Relaxed surfaces of Li5Si2 (R-3m)

Miller indices refer to the conventional cell with roughly a = 4.3 Å, c = 17.6 Å. A slab's termination, or an adsorbate's site, needn't be the most stable one. Unless it was free, the lattice is the bulk crystal's, which may come from another functional.

A (0001) slab (20 Li and 8 Si atoms), relaxed in RPBE:
28
Lattice="4.4426 0 0 0 7.6949 0 0 0 26.1202" pbc="T T F"
Li 0 7.543 7.553
Li 2.221 5.85 7.715
Li 0 2.645 7.831
Si 2.221 1.054 8.693
Si 0 5.083 8.893
Li 2.221 3.656 9.432
Li 0 7.633 9.937
Li 2.221 6.272 10.214
Li 0 2.56 10.495
Si 2.221 1.151 11.14
Si 0 5.144 11.32
Li 2.221 3.764 12.181
Li 0 0.044 12.388
Li 2.221 6.316 12.837
Li 0 2.661 13.283
Li 2.221 1.239 13.732
Li 0 5.214 13.939
Si 2.221 3.834 14.8
Si 0 0.132 14.981
Li 2.221 6.418 15.625
Li 0 2.705 15.906
Li 2.221 1.344 16.184
Li 0 5.322 16.688
Si 2.221 3.895 17.227
Si 0 0.228 17.427
Li 2.221 6.332 18.289
Li 0 3.127 18.405
Li 2.221 1.434 18.567

A (0001) slab with N added as an adsorbate (40 Li, 1 N and 16 Si atoms), relaxed in RPBE with the first 38 atoms held:
57
Lattice="4.4426 7.6949 0 -4.4426 7.6949 0 0 0 26.1202" pbc="T T F"
Li 0 7.543 6.303
Li 0 15.238 6.303
Li -2.221 5.85 6.465
Li 2.221 5.85 6.465
Li 0 2.645 6.581
Li 0 10.34 6.581
Si -2.221 8.749 7.443
Si 2.221 8.749 7.443
Si 0 5.083 7.643
Si 0 12.777 7.643
Li -2.221 11.351 8.182
Li 2.221 11.351 8.182
Li 0 7.633 8.687
Li 0 15.328 8.687
Li -2.221 6.272 8.964
Li 2.221 6.272 8.964
Li 0 2.56 9.245
Li 0 10.254 9.245
Si -2.221 8.845 9.89
Si 2.221 8.845 9.89
Si 0 5.144 10.07
Si 0 12.839 10.07
Li -2.221 11.459 10.931
Li 2.221 11.459 10.931
Li 0 0.044 11.138
Li 0 7.738 11.138
Li -2.221 6.316 11.587
Li 2.221 6.316 11.587
Li 0 2.661 12.033
Li 0 10.356 12.033
Li -2.221 8.934 12.482
Li 2.221 8.934 12.482
Li 0 5.214 12.689
Li 0 12.908 12.689
Si -2.221 11.528 13.55
Si 2.221 11.528 13.55
Si 0 0.132 13.731
Si 0 7.827 13.731
Li -2.323 6.407 14.357
Li 2.324 6.407 14.357
Li 0 10.477 14.536
Li 0 2.707 14.922
Li -2.165 9.007 14.955
Li 2.164 9.007 14.954
Li 0 5.486 15.273
Li 0 12.945 15.596
Si -2.165 11.566 15.948
Si 2.165 11.565 15.948
Si 0 0.085 16.109
Si -0.001 7.967 16.32
Li -2.004 6.362 17.1
N 0 6.439 17.094
Li 2.004 6.362 17.1
Li 0 10.47 17.084
Li -2.793 9.421 17.321
Li 2.793 9.42 17.321
Li 0 4.572 17.439

A (0001) slab (40 Li and 16 Si atoms), relaxed in RPBE with the first 38 atoms held:
56
Lattice="4.4426 7.6949 0 -4.4426 7.6949 0 0 0 26.1202" pbc="T T F"
Li 0 7.543 6.303
Li 0 15.238 6.303
Li -2.221 5.85 6.465
Li 2.221 5.85 6.465
Li 0 2.645 6.581
Li 0 10.34 6.581
Si -2.221 8.749 7.443
Si 2.221 8.749 7.443
Si 0 5.083 7.643
Si 0 12.777 7.643
Li -2.221 11.351 8.182
Li 2.221 11.351 8.182
Li 0 7.633 8.687
Li 0 15.328 8.687
Li -2.221 6.272 8.964
Li 2.221 6.272 8.964
Li 0 2.56 9.245
Li 0 10.254 9.245
Si -2.221 8.845 9.89
Si 2.221 8.845 9.89
Si 0 5.144 10.07
Si 0 12.839 10.07
Li -2.221 11.459 10.931
Li 2.221 11.459 10.931
Li 0 0.044 11.138
Li 0 7.738 11.138
Li -2.221 6.316 11.587
Li 2.221 6.316 11.587
Li 0 2.661 12.033
Li 0 10.356 12.033
Li -2.221 8.934 12.482
Li 2.221 8.934 12.482
Li 0 5.214 12.689
Li 0 12.908 12.689
Si -2.221 11.528 13.55
Si 2.221 11.528 13.55
Si 0 0.132 13.731
Si 0 7.827 13.731
Li -2.221 6.417 14.367
Li 2.221 6.417 14.367
Li 0 2.706 14.637
Li 0 10.402 14.645
Li -2.222 9.04 14.936
Li 2.222 9.039 14.936
Li 0 5.321 15.457
Li 0 13.022 15.458
Si -2.22 3.896 15.972
Si 2.22 3.896 15.972
Si 0 0.235 16.185
Si 0 7.922 16.182
Li -2.221 6.335 17.041
Li 2.221 6.335 17.041
Li 0 3.062 17.131
Li 0 10.794 17.138
Li -2.211 9.115 17.317
Li 2.211 9.115 17.317
